Relaxed surfaces of Ba5Pa4O15 (P-3c1)

Miller indices refer to the conventional cell with roughly a = 6.2 Å, c = 25.2 Å. A slab's termination, or an adsorbate's site, needn't be the most stable one. Unless it was free, the lattice is the bulk crystal's, which may come from another functional.

A (0001) slab (10 Ba, 30 O and 8 Pa atoms), relaxed in r2SCAN:
48
Lattice="6.2314 0 0 -3.1157 5.3965 0 0 0 39.1234" pbc="T T F"
Ba 0 3.598 8.163
O 1.78 0.337 8.599
O 5.049 1.374 8.599
O 2.517 3.686 8.599
Pa 0 0 9.573
Ba 3.116 1.799 10.373
O 0.411 1.825 11.014
O -1.741 4.128 11.014
O 1.33 4.84 11.014
Pa 0 3.598 12.163
Ba 0 0 13.435
O -1.357 2.373 13.429
O 1.739 3.035 13.429
O -0.382 5.385 13.429
Pa 3.116 1.799 14.669
O 4.512 0.582 15.767
O 1.364 1.199 15.767
O 3.472 3.616 15.767
Ba 0 3.598 16.224
Pa 0 0 17.274
O -0.433 1.808 18.19
O 1.766 4.118 18.19
O -1.333 4.867 18.19
Ba 3.116 1.799 18.924
Ba 0 3.598 20.199
O 4.449 0.529 20.934
O 1.35 1.279 20.934
O 3.548 3.588 20.934
Pa 0 0 21.85
Ba 3.116 1.799 22.899
O -0.356 1.78 23.356
O 1.752 4.198 23.356
O -1.396 4.815 23.356
Pa 0 3.598 24.454
Ba 0 0 25.688
O 3.498 0.011 25.694
O 1.377 2.362 25.694
O 4.473 3.024 25.694
Pa 3.116 1.799 26.961
O 1.786 0.557 28.109
O 4.856 1.268 28.109
O 2.705 3.571 28.109
Ba 0 3.598 28.75
Pa 0 0 29.55
O 0.599 1.71 30.524
O -1.934 4.023 30.524
O 1.335 5.06 30.524
Ba 3.116 1.799 30.961

A (01-12) slab (30 Ba, 90 O and 24 Pa atoms), relaxed in r2SCAN:
144
Lattice="6.2314 0 0 0 26.8659 0 0 0 30.6257" pbc="T T F"
O 2.716 5.997 8.136
Ba 0.059 5.716 8.158
O 0.246 8.391 8.661
Ba 2.923 8.65 8.676
Ba 0.195 22.283 8.779
O 4.717 0.715 8.873
O 4.588 14.312 8.887
O 2.913 22.492 8.858
Ba 0.083 12.336 9.111
O 4.711 3.835 9.191
O 2.611 11.179 9.198
Ba 3.04 25.614 9.189
O 0.391 24.645 9.292
Pa 6.131 1.986 9.431
O 1.52 14.358 9.427
O 1.575 0.845 9.539
Pa 3.162 15.527 9.524
O 1.289 3.889 9.749
O 4.752 17.23 9.834
O 4.825 20.217 9.906
Pa 3.105 5.09 9.956
Pa 0.008 18.61 10.135
O 4.814 6.565 10.206
O 1.584 17.226 10.162
O 1.411 20.287 10.423
O 1.661 6.791 10.682
Pa 6.17 8.225 10.722
Pa 3.218 21.675 10.675
O 4.329 9.404 10.786
O 5.027 22.868 10.993
Pa 3.087 11.302 11.22
O 4.919 12.32 11.304
O 1.381 9.703 11.356
Pa 0.027 24.771 11.352
O 4.423 25.767 11.427
O 5.724 2.014 11.46
O 3.497 15.348 11.535
O 1.74 23.12 11.457
Ba 0.008 14.834 11.732
Ba 3.09 1.332 11.785
O 1.709 12.653 11.979
O 3.408 4.717 12.064
O 1.4 26.107 12.12
O 5.938 18.545 12.24
Ba 6.206 4.47 12.258
Ba 3.143 17.916 12.352
Ba 3.057 7.77 12.821
O 3.486 21.064 12.787
O 5.816 7.897 12.886
Ba 0.072 21.241 12.858
Ba 6.205 11.11 13.315
Ba 3.137 24.528 13.425
O 3.427 10.677 13.494
O 1.705 2.884 13.618
O 1.355 16.36 13.606
O 5.91 24.213 13.586
Ba 3.09 14.255 13.923
Ba 6.217 0.862 13.953
O 3.561 0.179 14.246
O 5.792 13.643 14.151
O 4.876 3.206 14.27
Pa 3.087 4.246 14.349
O 1.37 5.886 14.254
O 4.484 16.631 14.255
Pa 0.021 17.705 14.446
O 1.756 19.275 14.43
O 4.434 6.118 14.792
Pa 6.19 7.353 14.973
O 4.878 19.514 14.98
Pa 3.151 20.79 15.023
O 1.451 22.222 14.996
O 1.694 8.765 15.078
O 4.537 22.436 15.547
O 4.78 8.98 15.63
Pa 3.08 10.412 15.603
O 1.354 11.688 15.646
Pa 0.042 23.849 15.653
O 1.797 25.084 15.834
O 4.475 11.927 16.196
Pa 6.21 13.497 16.18
Pa 3.144 0.09 16.276
O 1.356 1.13 16.356
O 2.67 4.157 16.38
O 1.747 14.571 16.371
O 4.861 25.316 16.371
O 0.439 17.559 16.474
Ba 0.014 3.474 16.672
Ba 3.142 16.946 16.703
O 4.526 1.452 17.008
O 0.322 6.989 17.039
O 4.876 14.842 17.02
O 2.804 20.525 17.132
Ba 3.094 6.674 17.201
Ba 0.027 20.092 17.31
O 0.416 23.305 17.74
Ba 6.16 9.961 17.768
O 2.745 10.138 17.838
Ba 3.175 23.432 17.805
Ba 3.088 13.286 18.274
O 0.293 12.657 18.386
Ba 0.025 26.732 18.367
O 4.831 5.095 18.506
O 4.523 18.548 18.647
O 2.823 26.485 18.562
Ba 3.141 3.004 18.84
Ba 6.223 16.368 18.893
O 2.735 15.854 19.091
O 0.507 2.322 19.166
O 1.808 5.435 19.199
O 4.492 8.081 19.169
Pa 6.205 6.431 19.274
O 1.312 18.882 19.322
O 4.851 21.499 19.27
Pa 3.144 19.9 19.406
O 1.204 8.334 19.633
O 1.902 21.798 19.839
Pa 0.061 22.977 19.904
O 4.57 24.41 19.944
Pa 3.014 9.527 19.95
O 4.82 10.915 20.203
O 1.417 24.637 20.42
Pa 6.223 12.592 20.49
O 4.647 13.976 20.464
O 1.406 10.985 20.72
Pa 3.126 26.112 20.67
O 1.48 13.972 20.792
O 4.942 0.447 20.876
O 4.657 3.491 21.087
Pa 3.07 15.675 21.102
Pa 0.1 2.35 21.195
O 4.712 16.843 21.199
O 5.84 6.557 21.334
O 1.52 0.501 21.434
Ba 3.191 5.588 21.437
O 3.621 20.023 21.427
Ba 6.148 18.865 21.515
O 1.643 16.89 21.739
O 1.515 3.621 21.752
O 3.318 8.709 21.768
Ba 6.036 8.919 21.847
Ba 3.308 22.552 21.949
O 5.986 22.811 21.965
O 3.515 25.205 22.489
Ba 6.172 25.486 22.467

A (11-20) slab (40 Ba, 120 O and 32 Pa atoms), relaxed in r2SCAN with the first 76 atoms held:
192
Lattice="10.7931 0 0 0 24.6025 0 0 0 28.7118" pbc="T T F"
O 3.587 1.371 12.367
O 0 6.151 12.443
O 7.206 10.93 12.367
O 7.177 16.091 12.445
O 3.616 20.813 12.445
Ba 8.994 0.64 12.798
Pa 5.397 2.287 12.798
Ba 1.799 3.332 12.798
Pa 8.994 4.884 12.798
Ba 5.397 6.151 12.798
Pa 1.799 7.417 12.798
Ba 8.994 8.969 12.798
Pa 5.397 10.014 12.798
Ba 1.799 11.662 12.798
Ba 8.994 12.941 12.798
Pa 5.397 14.588 12.798
Ba 1.799 15.634 12.798
Pa 8.994 17.185 12.798
Ba 5.397 18.452 12.798
Pa 1.799 19.718 12.798
Ba 8.994 21.27 12.798
Pa 5.397 22.315 12.798
Ba 1.799 23.963 12.798
O 7.177 3.79 13.151
O 3.616 8.512 13.151
O 3.587 13.672 13.229
O 0 18.452 13.153
O 7.206 23.231 13.229
O 0.532 13.672 14.131
O 6.674 13.672 14.15
O 4.119 23.231 14.15
O 10.261 23.231 14.131
O 4.201 3.79 14.164
O 10.208 3.79 14.196
O 0.585 8.512 14.196
O 6.592 8.512 14.164
O 3.006 18.452 14.178
O 7.787 18.452 14.178
O 2.391 6.151 14.534
O 8.403 6.151 14.534
O 4.812 16.091 14.516
O 9.598 16.091 14.548
O 1.195 20.813 14.548
O 5.981 20.813 14.516
O 1.278 1.371 14.562
O 5.928 1.371 14.58
O 4.865 10.93 14.58
O 9.515 10.93 14.562
O 8.984 1.371 15.483
O 1.81 10.93 15.483
O 5.397 6.151 15.558
O 1.78 16.091 15.561
O 9.013 20.813 15.561
Ba 3.598 0.64 15.914
Pa 0 2.287 15.914
Ba 7.195 3.332 15.914
Pa 3.598 4.884 15.914
Ba 0 6.151 15.914
Pa 7.195 7.417 15.914
Ba 3.598 8.969 15.914
Pa 0 10.014 15.914
Ba 7.195 11.662 15.914
Ba 3.598 12.941 15.914
Pa 0 14.588 15.914
Ba 7.195 15.634 15.914
Pa 3.598 17.185 15.914
Ba 0 18.452 15.914
Pa 7.195 19.718 15.914
Ba 3.598 21.27 15.914
Pa 0 22.315 15.914
Ba 7.195 23.963 15.914
O 1.78 3.79 16.266
O 9.013 8.512 16.266
O 8.984 13.672 16.344
O 5.397 18.452 16.269
O 1.81 23.231 16.344
O 1.347 13.801 8.234
O 9.446 23.103 8.234
O 4.658 3.273 8.664
O 2.437 6.095 8.721
O 8.356 6.206 8.721
O 6.135 9.028 8.664
O 9.573 15.869 8.727
O 1.22 21.035 8.727
O 4.584 15.663 8.813
O 6.21 21.241 8.813
O 8.981 1.523 9.381
O 1.812 10.778 9.381
Pa 0.062 14.487 9.546
Pa 10.731 22.417 9.546
O 1.185 0.002 9.58
Pa 3.651 4.766 9.647
O 5.397 6.151 9.639
Pa 7.142 7.535 9.647
O 9.608 12.299 9.58
Ba 3.368 13.031 9.562
Ba 0 18.452 9.598
Ba 7.425 23.872 9.562
Ba 7.177 3.649 9.688
Ba 3.616 8.652 9.688
O 1.647 16.288 9.708
Pa 3.583 17.079 9.74
Pa 7.21 19.825 9.74
O 9.147 20.616 9.708
Ba 3.803 0.995 9.825
Ba 0 6.151 9.756
Ba 6.99 11.307 9.825
Ba 7.16 15.835 9.755
O 5.397 18.452 9.84
Ba 3.633 21.069 9.755
Pa 0.087 1.886 9.867
Pa 10.706 10.415 9.867
O 1.883 3.128 9.957
O 8.91 9.173 9.957
O 8.291 18.253 10.85
O 2.502 18.651 10.85
O 9.762 3.786 10.962
O 1.031 8.516 10.962
O 1.335 13.632 11.014
O 6.136 13.759 10.971
O 4.657 23.145 10.971
O 9.458 23.271 11.014
O 6.405 1.388 11.151
O 4.388 10.913 11.151
O 4.785 3.857 11.345
O 6.008 8.444 11.345
O 2.874 6.087 11.525
O 7.919 6.214 11.525
O 10.002 15.793 11.57
O 4.193 16.199 11.594
O 6.6 20.705 11.594
O 0.791 21.111 11.57
O 0.375 1.386 11.809
O 10.418 10.915 11.809
O 5.771 13.688 16.903
O 5.022 23.216 16.903
O 4.605 3.491 17.142
O 9.59 3.898 17.118
O 1.203 8.403 17.118
O 6.188 8.81 17.142
O 8.271 18.389 17.187
O 2.522 18.515 17.187
O 10.181 16.158 17.367
O 0.612 20.745 17.367
O 1.008 13.689 17.561
O 9.785 23.214 17.561
O 6.731 1.331 17.698
O 0.739 1.458 17.74
O 10.054 10.844 17.74
O 4.062 10.97 17.698
O 4.366 16.087 17.75
O 6.427 20.817 17.75
O 2.894 5.951 17.862
O 7.899 6.35 17.862
Pa 5.484 14.187 18.845
O 7.279 15.43 18.755
O 3.514 21.474 18.755
Pa 5.309 22.716 18.845
O 0 6.151 18.872
Ba 9.2 13.296 18.887
Ba 1.594 23.608 18.887
Ba 1.763 3.534 18.956
O 7.043 3.987 19.004
Pa 8.979 4.777 18.972
Pa 1.814 7.524 18.972
O 3.75 8.314 19.004
Ba 9.03 8.768 18.956
Ba 1.781 15.951 19.024
Ba 5.397 18.452 18.956
Ba 9.012 20.953 19.024
O 4.212 -0.002 19.132
Ba 8.765 0.73 19.149
Ba 5.397 6.151 19.114
Ba 2.028 11.571 19.149
O 6.581 12.303 19.132
Pa 9.047 17.068 19.065
O 0 18.452 19.073
Pa 1.746 19.836 19.065
Pa 5.459 2.186 19.166
Pa 5.334 10.116 19.166
O 3.585 13.824 19.33
O 7.208 23.08 19.33
O 9.98 3.362 19.899
O 0.813 8.939 19.899
O 4.177 3.567 19.985
O 6.616 8.734 19.985
O 10.055 15.574 20.048
O 7.834 18.396 19.991
O 2.959 18.508 19.991
O 0.738 21.33 20.048
O 6.743 1.5 20.477
O 4.05 10.802 20.477

A (10-13) slab (30 Ba, 90 O and 24 Pa atoms), relaxed in r2SCAN with the first 50 atoms held:
144
Lattice="6.2314 0 0 3.1157 29.4515 0 0 0 29.3467" pbc="T T F"
O 5.801 4.192 12.408
O 3.546 7.46 12.431
O 4.834 10.154 12.737
Pa 6.231 14.494 12.74
O 7.583 18.704 12.733
O 8.014 21.99 12.729
Ba 3.116 24.324 12.748
Ba 3.116 4.798 12.819
O 6.584 24.696 13.015
O 1.75 9.818 13.247
O 7.967 27.342 13.289
Pa 6.231 2.432 13.416
Ba 3.116 12.447 13.546
O 6.587 12.447 13.546
Pa 6.231 22.463 13.677
O 1.75 15.077 13.846
O 4.851 27.004 13.803
O 0.353 0.199 14.077
Ba 3.116 0.57 14.344
Ba 3.116 20.097 14.274
O 1.782 2.905 14.364
O 1.352 6.191 14.36
Pa 6.231 10.401 14.353
O 4.834 14.741 14.356
O 3.546 17.435 14.662
O 5.801 20.703 14.685
O 4.88 2.495 14.987
O 4.449 5.781 14.983
Ba 3.116 8.115 15.003
O 4.513 23.396 14.991
Pa 3.116 27.737 14.994
Ba 6.231 18.04 15.073
O 5.879 8.487 15.269
O 4.496 11.133 15.543
O 7.597 23.06 15.501
Pa 3.116 15.675 15.67
O 2.76 25.69 15.8
Ba 6.231 25.69 15.8
Pa 6.231 6.254 15.931
O 1.38 10.795 16.057
O 7.597 28.319 16.1
O 2.763 13.441 16.331
Ba 3.116 3.888 16.528
Ba 6.231 13.813 16.598
O 7.565 16.148 16.618
O 7.995 19.433 16.614
Pa 3.116 23.643 16.607
O 4.513 27.984 16.61
O 2.685 1.226 16.916
O 6.662 4.494 16.939
O 2.33 6.425 7.718
O 3.347 19.505 8.179
Ba 6.519 7.692 8.376
Pa 3.344 17.625 8.414
O 5.057 24.916 8.409
Ba 6.101 28.035 8.523
O 5.177 5.595 8.65
O 1.618 12.941 8.565
O 3.56 27.394 8.721
O 3.347 15.578 8.806
O 4.889 12.845 8.865
O 1.803 0.844 9.118
Ba 6.259 15.077 9.076
O 5.274 17.6 9.168
Pa 3.279 25.469 9.215
O 4.618 0.655 9.401
Pa 3.313 5.917 9.37
Ba 6.267 3.503 9.774
O 4.184 8.141 9.844
Pa 3.146 13.325 9.752
O 2.761 23.585 9.921
O 1.991 17.796 9.998
Ba 6.274 23.282 10.034
O 3.477 3.751 10.067
O 6.641 20.509 10.249
O 1.496 5.883 10.374
O 7.58 26.171 10.388
Pa 3.125 1.496 10.504
O 1.227 8.932 10.5
Ba 6.362 11.381 10.493
Ba 3.083 20.924 10.576
O 2.921 11.329 10.797
Ba 3.126 28.899 11
O 7.61 13.979 11.111
Pa 6.325 18.644 11.05
O 4.488 25.831 11.059
O 5.92 28.563 11.225
Pa 3.111 9.216 11.393
O 4.525 13.81 11.516
O 1.309 1.903 11.668
O 5.972 16.41 11.802
O 4.465 19.049 11.909
Ba 3.161 16.728 12.146
O 4.864 22.427 12.104
Pa 6.251 26.645 12.092
O 4.515 1.51 12.195
Ba 6.263 6.993 12.24
Ba 6.2 1.692 17.107
O 1.716 7.176 17.152
O 4.483 15.711 17.243
Ba 6.186 21.409 17.201
Pa 3.096 11.492 17.254
O 4.882 19.088 17.437
O 3.375 21.728 17.545
O 4.922 6.783 17.679
O 4.822 24.327 17.831
Pa 6.236 28.922 17.954
O 3.427 9.575 18.121
O 7.968 24.159 18.235
Ba 6.221 9.238 18.346
O 4.859 12.307 18.287
Pa 3.022 19.493 18.296
O 6.426 26.809 18.55
Pa 3.106 7.19 18.843
Ba 6.264 17.213 18.771
O 8.12 29.205 18.847
Ba 2.985 26.757 18.853
O 4.735 2.803 18.973
O 1.767 11.966 18.958
O 2.706 17.628 19.098
O 2.754 4.935 19.28
Ba 3.073 14.855 19.313
O 7.357 20.341 19.348
O 6.586 14.552 19.426
O 2.047 0.545 19.503
Ba 6.195 5.183 19.573
Pa 6.202 24.813 19.595
O 1.613 8.031 19.946
Pa 2.918 2.769 19.977
Pa 6.068 12.668 20.132
O 4.429 7.842 20.229
O 4.073 20.537 20.179
Ba 3.088 23.061 20.271
O 6 22.56 20.54
O 4.458 25.292 20.481
O 5.787 10.743 20.626
O 1.054 3.091 20.697
Ba 3.247 10.102 20.824
O 7.729 25.196 20.782
O 4.29 13.221 20.938
Pa 6.003 20.512 20.933
Ba 5.944 0.994 20.971
O 6.001 18.632 21.167
O 3.901 2.261 21.628

A (01-14) slab (30 Ba, 90 O and 24 Pa atoms), relaxed in r2SCAN with the first 56 atoms held:
144
Lattice="6.2314 0 0 0 32.7299 0 0 0 28.9826" pbc="T T F"
O 3.468 11.131 12.244
O 2.763 27.496 12.244
Ba 3.116 8.182 12.463
O 5.876 8.182 12.463
O 0.355 24.547 12.463
Ba 3.116 24.547 12.463
O 3.468 5.234 12.682
O 2.763 21.599 12.682
O 5.801 2.224 12.919
O 0.431 18.589 12.919
Ba 0 4.878 12.97
Ba 0 21.243 12.97
Ba 3.116 1.667 13.393
Ba 3.116 18.032 13.393
O 1.782 15.685 13.767
O 4.449 32.05 13.767
Pa 0 14.646 13.971
Pa 0 31.011 13.971
O 1.365 12.728 14.064
O 4.866 29.093 14.064
O 1.736 9.759 14.26
Pa 3.116 11.507 14.332
O 4.88 16.177 14.328
O 4.496 26.124 14.26
Pa 3.116 27.872 14.332
O 1.352 32.542 14.328
O 1.398 6.793 14.46
O 4.513 13.131 14.523
O 4.834 23.158 14.46
O 1.718 29.496 14.523
O 1.764 3.747 14.655
Pa 0 8.417 14.65
O 4.851 10.165 14.723
O 4.467 20.112 14.655
Pa 0 24.782 14.65
O 1.38 26.53 14.723
O 4.481 7.196 14.919
O 1.75 23.561 14.919
Pa 3.116 5.278 15.011
Pa 3.116 21.643 15.011
O 4.898 4.239 15.215
O 1.333 20.604 15.215
Ba 0 1.892 15.589
Ba 0 18.257 15.589
Ba 3.116 15.046 16.013
Ba 3.116 31.411 16.013
O 3.546 1.335 16.064
O 2.685 17.7 16.064
O 0.353 14.691 16.301
O 5.879 31.055 16.301
Ba 0 11.742 16.52
O 2.76 11.742 16.52
Ba 0 28.107 16.52
O 3.471 28.107 16.52
O 0.353 8.793 16.739
O 5.879 25.158 16.739
O 2.857 10.415 8.012
O 3.504 27.329 7.978
Ba 2.958 7.902 8.17
O 0.355 7.481 8.312
Ba 0.1 4.566 8.603
O 2.754 4.777 8.564
O 0.392 1.947 8.833
Ba 3.003 1.541 9.011
Ba 6.223 14.415 9.529
Ba 6.169 30.748 9.484
Pa 3.142 27.526 9.82
Pa 3.071 11.123 9.863
O 4.637 12.51 9.9
O 1.656 28.984 9.961
O 4.386 9.174 10.093
O 1.454 25.757 10.173
O 4.932 6.161 10.269
Pa 6.213 7.983 10.261
O 1.738 12.806 10.256
Pa 0.021 24.348 10.336
O 4.542 29.084 10.336
O 4.747 0.108 10.387
O 4.466 3.16 10.427
O 1.593 22.804 10.384
O 1.405 9.648 10.491
O 1.299 16.596 10.524
Pa 3.116 4.894 10.603
O 1.62 19.804 10.581
O 4.796 25.784 10.57
O 1.808 6.718 10.652
Pa 3.101 21.242 10.651
O 4.665 22.822 10.756
O 1.743 0.501 10.947
Pa 6.181 1.68 10.896
O 1.34 3.63 10.91
O 4.725 16.801 10.946
Pa 0.021 18.109 10.95
O 4.622 19.839 11.075
Ba 3.128 14.641 11.626
Ba 3.094 30.972 11.682
Ba 6.188 11.443 11.934
Ba 0.059 27.838 11.919
O 5.808 14.152 12.025
O 0.386 30.571 12.002
O 2.73 5.718 16.98
O 3.539 22.137 16.958
Ba 3.159 24.846 17.048
Ba 3.057 8.451 17.063
Ba 0.021 5.317 17.301
Ba 6.219 21.648 17.356
O 4.725 16.45 17.908
O 1.372 3.058 18.035
Pa 3.095 18.18 18.032
O 4.622 19.488 18.036
Pa 3.166 1.88 18.086
O 1.776 32.659 18.073
O 4.682 13.467 18.227
Pa 0.015 15.047 18.331
O 1.308 29.571 18.331
O 4.551 10.505 18.412
O 1.496 16.485 18.402
Pa 0 31.395 18.38
O 1.816 19.693 18.458
O 1.711 26.641 18.492
O 4.881 0.399 18.556
O 4.6 3.451 18.596
O 4.806 7.205 18.647
Pa 3.095 11.941 18.646
O 1.522 13.485 18.599
O 1.377 23.483 18.726
Pa 3.134 28.306 18.721
O 4.415 30.128 18.713
O 1.662 10.532 18.81
O 4.961 27.115 18.89
O 1.46 7.305 19.022
O 4.71 23.779 19.083
Pa 0.045 25.166 19.12
Pa 6.205 8.763 19.162
Ba 3.178 5.541 19.499
Ba 3.124 21.874 19.454
Ba 0.113 2.018 19.972
O 2.724 1.612 20.15
O 0.362 31.512 20.418
Ba 3.016 31.724 20.38
O 2.76 28.808 20.67
Ba 0.158 28.387 20.812
O 5.843 8.96 21.004
O 0.259 25.874 20.971

A (01-12) slab (30 Ba, 90 O and 24 Pa atoms), relaxed in r2SCAN with the first 58 atoms held:
144
Lattice="6.2314 0 0 0 26.8659 0 0 0 30.1106" pbc="T T F"
O 4.88 10.523 12.092
O 4.467 23.955 12.092
O 0.353 2.755 12.16
O 2.763 16.188 12.16
Ba 3.116 2.329 12.327
Ba 0 15.762 12.327
Ba 0 5.632 12.842
O 2.76 5.632 12.842
O 0.355 19.065 12.842
Ba 3.116 19.065 12.842
Ba 3.116 8.936 13.357
Ba 0 22.369 13.357
O 0.353 8.51 13.524
O 2.763 21.943 13.524
O 4.88 0.742 13.592
O 4.467 14.175 13.592
Ba 0 12.125 13.922
Ba 3.116 25.558 13.922
O 2.685 11.45 14.207
O 0.431 24.883 14.207
O 1.782 1.042 14.275
O 4.513 3.705 14.326
O 1.333 14.475 14.275
O 4.834 17.138 14.326
Pa 0 2.094 14.394
Pa 3.116 15.527 14.394
O 1.365 3.951 14.885
O 1.75 17.384 14.885
Pa 3.116 5.195 14.998
O 4.851 6.593 15.031
Pa 0 18.628 14.998
O 4.496 20.026 15.031
O 1.736 6.84 15.595
Pa 0 8.238 15.628
O 1.38 20.273 15.595
Pa 3.116 21.671 15.628
O 4.481 9.482 15.74
O 4.866 22.915 15.74
Pa 3.116 11.338 16.232
Pa 0 24.771 16.232
O 1.398 9.728 16.3
O 1.718 23.161 16.3
O 5.801 1.983 16.419
O 4.898 12.391 16.351
O 3.546 15.416 16.419
O 4.449 25.824 16.351
Ba 3.116 1.308 16.703
Ba 0 14.741 16.703
O 1.764 12.691 17.034
O 1.352 26.123 17.034
O 3.468 4.923 17.102
O 5.879 18.356 17.102
Ba 0 4.497 17.269
Ba 3.116 17.93 17.269
Ba 3.116 7.8 17.784
O 5.876 7.8 17.784
Ba 0 21.233 17.784
O 3.471 21.233 17.784
Ba 3.216 3.599 8.175
O 5.846 3.845 8.165
Ba 6.131 17.032 8.175
O 3.502 17.278 8.165
O 3.41 6.295 8.671
Ba 6.094 6.515 8.699
O 5.937 19.728 8.671
Ba 3.253 19.948 8.699
O 1.469 12.061 8.819
O 1.647 25.494 8.819
Ba 3.211 10.165 9.116
Ba 6.136 23.598 9.116
O 1.625 1.727 9.242
O 5.759 9.035 9.242
O 1.491 15.16 9.242
O 3.588 22.468 9.242
O 4.624 12.195 9.524
Pa 0.084 13.332 9.453
O 4.723 25.628 9.524
Pa 3.032 26.765 9.453
O 4.437 1.774 9.827
O 4.91 15.207 9.827
Pa 0.021 2.991 10.007
Pa 3.095 16.423 10.007
O 1.717 4.47 10.151
O 1.399 17.903 10.151
O 4.833 4.694 10.669
Pa 3.095 6.102 10.729
O 4.514 18.126 10.669
Pa 0.021 19.535 10.729
O 1.248 7.275 10.833
O 1.867 20.708 10.833
Pa 6.227 9.166 11.263
O 1.834 10.179 11.346
Pa 3.12 22.599 11.263
O 1.282 23.612 11.346
O 4.518 7.588 11.404
O 4.829 21.021 11.404
O 0.512 13.306 11.475
O 2.604 26.739 11.475
Ba 3.139 12.613 11.797
Ba 6.208 26.046 11.797
Ba 0.002 11.139 18.319
Ba 3.114 24.572 18.319
O 3.463 10.558 18.429
O 5.884 23.991 18.429
O 1.727 2.938 18.562
O 1.389 16.371 18.562
Ba 0.023 0.811 18.924
Ba 3.093 14.244 18.924
O 3.509 0.248 19.105
O 5.838 13.681 19.105
O 4.945 3.266 19.249
O 1.422 5.924 19.247
O 4.402 16.699 19.249
O 1.694 19.357 19.247
Pa 3.113 4.272 19.316
Pa 0.003 17.705 19.316
O 4.37 6.146 19.715
O 4.978 19.579 19.715
Pa 6.159 7.368 19.968
Pa 3.188 20.801 19.968
O 1.693 8.81 20.178
O 1.423 22.243 20.178
Pa 3.128 10.463 20.521
O 1.586 11.88 20.492
Pa 6.219 23.896 20.521
O 1.529 25.313 20.492
O 4.529 8.823 20.677
O 4.819 22.256 20.677
O 4.644 11.799 20.872
O 4.703 25.232 20.872
Pa 3.167 0.138 21.12
Pa 6.18 13.571 21.12
O 1.569 1.357 21.175
O 1.547 14.79 21.175
O 2.74 4.388 21.379
O 0.375 17.821 21.379
Ba 0.076 3.422 21.473
Ba 3.04 16.855 21.473
O 4.64 1.338 21.673
O 4.707 14.771 21.673
O 0.243 6.6 21.807
O 2.873 20.033 21.807
Ba 2.935 6.765 21.865
Ba 0.181 20.198 21.865

A (01-13) slab (30 Ba, 90 O and 24 Pa atoms), relaxed in r2SCAN with the first 60 atoms held:
144
Lattice="6.2314 0 0 -3.1157 29.4515 0 0 0 30.8399" pbc="T T F"
Pa 0 8.365 12.169
O 2.763 21.331 12.228
O 4.851 3.824 12.296
O 0.431 24.345 12.408
O 4.513 6.789 12.507
O 4.88 9.833 12.733
O 4.467 13.686 13.599
O -1.398 16.73 13.825
O -0.431 28.625 13.924
O -1.736 19.695 14.036
O 0.353 2.187 14.104
Ba 3.116 8.481 14.246
O 1.333 14.096 14.222
Pa 3.116 15.153 14.163
Pa 0 18.311 14.238
Ba 3.116 1.795 14.339
Ba 0 5.138 14.293
O 2.76 5.138 14.293
Ba 0 11.719 14.269
O 1.75 17.065 14.335
Pa 3.116 21.416 14.348
O -1.365 22.662 14.25
Ba 3.116 28.008 14.317
Pa 0 24.574 14.423
O -1.782 25.632 14.364
O 0.353 8.089 14.482
O 1.38 20.033 14.55
O 2.685 11.102 14.662
O 1.718 22.998 14.761
O 1.352 26.042 14.987
O 4.88 0.443 15.853
O 4.513 3.487 16.079
O 3.546 15.383 16.178
O 4.851 6.452 16.29
Pa 0 1.911 16.417
O -0.353 18.396 16.358
O 1.782 0.853 16.476
Pa 3.116 5.069 16.492
O 4.481 9.42 16.504
Ba 0 21.347 16.547
O 3.471 21.347 16.547
Ba 3.116 24.69 16.5
Ba 0 27.928 16.523
O 1.365 3.823 16.589
Pa 0 8.174 16.602
O 4.898 12.389 16.618
Ba 0 14.766 16.571
Ba 3.116 18.004 16.593
Pa 3.116 11.332 16.677
O -0.353 24.298 16.736
O 1.736 6.79 16.804
O -2.685 27.311 16.916
O 1.398 9.755 17.015
O 1.764 12.799 17.241
O 1.352 16.652 18.107
O 1.718 19.696 18.333
O 5.801 2.14 18.432
O 1.38 22.661 18.544
O 3.468 5.154 18.612
Pa 0 18.12 18.671
O 3.516 21.766 7.954
O 1.541 10.953 9.353
O 1.602 14.045 9.563
Pa 0.069 12.233 9.69
O 1.606 17.018 9.736
Pa 3.115 15.397 9.795
Pa 3.155 21.692 9.808
O 0.397 28.881 9.838
Ba 3.221 8.978 9.869
O 4.711 11.005 9.869
Pa 0.026 18.498 9.894
Ba -0.053 24.896 9.934
Ba 3.21 2.003 9.974
O 5.833 2.278 9.96
O 4.631 13.978 10.008
O 1.457 19.94 9.971
Ba 3.005 28.425 9.961
O 3.425 5.194 10.076
Ba -0.182 5.347 10.054
O -1.548 16.966 10.083
O 1.696 23.145 10.149
O -0.432 7.892 10.182
O -1.433 19.908 10.323
O -1.671 23.153 10.558
O -1.479 26.852 11.139
O 1.357 0.415 11.567
O 0.436 12.442 11.684
O 1.746 27.158 11.742
O 1.78 3.42 11.784
O 2.796 15.491 11.861
Pa -0.048 28.323 11.856
Pa -0.008 2.089 11.998
O 1.213 6.367 12.048
O 1.849 9.344 12.049
Ba 3.148 11.886 12.023
O 0.321 18.352 12.039
Ba 3.11 18.433 11.992
Ba 0.068 21.688 11.952
O 4.464 0.786 12.134
Pa 3.077 5.208 12.105
Ba -0.001 15.082 12.052
Ba 3.095 24.793 12.147
Ba 3.137 1.692 18.693
Pa 3.154 21.277 18.735
O 1.767 25.699 18.706
O -0.321 8.133 18.801
Ba 3.122 8.052 18.848
Ba 0.001 11.403 18.788
Ba 3.084 14.599 18.817
O 4.383 17.141 18.791
O -1.213 20.118 18.792
Pa 0.008 24.396 18.842
Ba -0.068 4.797 18.888
O 3.436 10.994 18.978
Pa 3.163 27.614 18.984
O -1.78 23.065 19.055
O 1.37 28.778 19.098
O -0.436 14.043 19.156
O -1.357 26.07 19.272
O -1.637 29.085 19.701
O 1.671 3.332 20.281
O 1.433 6.577 20.517
O 4.535 3.34 20.691
O 0.432 18.593 20.658
O 1.548 9.519 20.757
O 1.601 12.507 20.832
Ba 0.182 21.138 20.786
O 2.806 21.291 20.764
Ba 0.053 1.589 20.905
O 4.775 6.545 20.869
Pa -0.026 7.987 20.946
O 0.398 24.207 20.879
Ba 3.021 24.482 20.866
Ba 0.111 27.511 20.879
Pa 3.076 4.793 21.032
Pa 3.117 11.088 21.045
O 1.52 15.48 20.971
Ba 3.01 17.507 20.971
O 2.719 27.055 21.002
O 4.625 9.467 21.104
Pa -0.069 14.251 21.15
O 4.63 12.44 21.277
O -1.541 15.532 21.486
O 2.716 4.719 22.886
